Relaxed point defects in Bi2OS2 (P4/nmm)

Each is one defect in a periodic cell, named by the atoms that it adds and removes. Nearby atoms may have rearranged, and its site needn't be the most stable one. Unless it was free, the lattice is the bulk crystal's, which may come from another functional.

Bi in place of one S atom (Bi33O16S31, charge -1), relaxed in r2SCAN+rVV10:
80
Lattice="7.896 7.896 0 -7.896 7.896 0 0 0 13.9124" pbc="T T T"
Bi 0.989 0.99 1.232
Bi -2.96 4.936 1.23
Bi 0.988 4.939 1.233
Bi 4.937 4.937 1.231
Bi -2.958 8.884 1.235
Bi 0.989 8.884 1.232
Bi 4.934 8.884 1.234
Bi 0.988 12.83 1.233
S -0.987 2.958 2.507
S 2.948 2.955 2.51
S -4.947 6.917 2.51
S 6.909 6.914 2.507
S -1.006 6.9 2.605
S 2.975 6.901 2.604
S -1.007 10.869 2.605
S 2.975 10.869 2.604
Bi -1.013 3.027 5.019
Bi 2.993 3.019 5.022
Bi -4.9 6.854 5.022
Bi -1.014 14.743 5.019
Bi -0.999 6.913 5.124
Bi 2.986 6.911 5.123
Bi -0.999 10.859 5.124
Bi 2.987 10.861 5.123
S 0.983 4.982 5.472
S -2.972 8.885 5.47
S 0.983 8.887 5.479
S 4.935 8.887 5.469
S 0.981 12.792 5.472
S -2.969 4.941 5.564
S 4.926 4.935 5.564
Bi 0.977 0.994 5.845
S -0.984 6.921 8.444
S 2.972 6.919 8.443
S -0.985 10.853 8.443
S 2.971 10.854 8.442
S -0.984 2.982 8.525
S 2.96 2.968 8.522
S -4.937 6.909 8.522
S -0.984 14.791 8.524
Bi -2.961 4.94 8.796
Bi 0.987 4.936 8.782
Bi 4.934 4.937 8.797
Bi -2.976 8.887 8.776
Bi 0.988 8.887 8.789
Bi 4.949 8.887 8.776
Bi 0.987 12.837 8.781
Bi 0.984 0.99 8.959
S -2.954 4.938 11.313
S 0.994 4.943 11.295
S -2.955 8.884 11.292
S 0.994 8.885 11.295
S 4.942 8.885 11.29
S -2.955 12.832 11.313
S 0.994 12.827 11.294
S -6.902 8.884 11.496
Bi -0.987 2.96 12.646
Bi 2.959 2.96 12.646
Bi -4.938 6.912 12.647
Bi -0.991 6.909 12.643
Bi 2.963 6.907 12.642
Bi 6.91 6.912 12.646
Bi -0.991 10.859 12.642
Bi 2.962 10.861 12.641
O 0.987 2.984 13.894
O -0.983 4.947 13.895
O 2.959 4.946 13.894
O -2.953 6.914 13.888
O 0.988 6.917 13.894
O 4.928 6.911 13.888
O -4.917 8.884 13.905
O -0.98 8.885 13.902
O 2.958 8.884 13.901
O 6.889 8.884 13.899
O -2.953 10.854 13.887
O 0.988 10.852 13.893
O 4.928 10.858 13.887
O -0.984 12.821 13.896
O 2.96 12.822 13.894
O 0.987 14.783 13.894
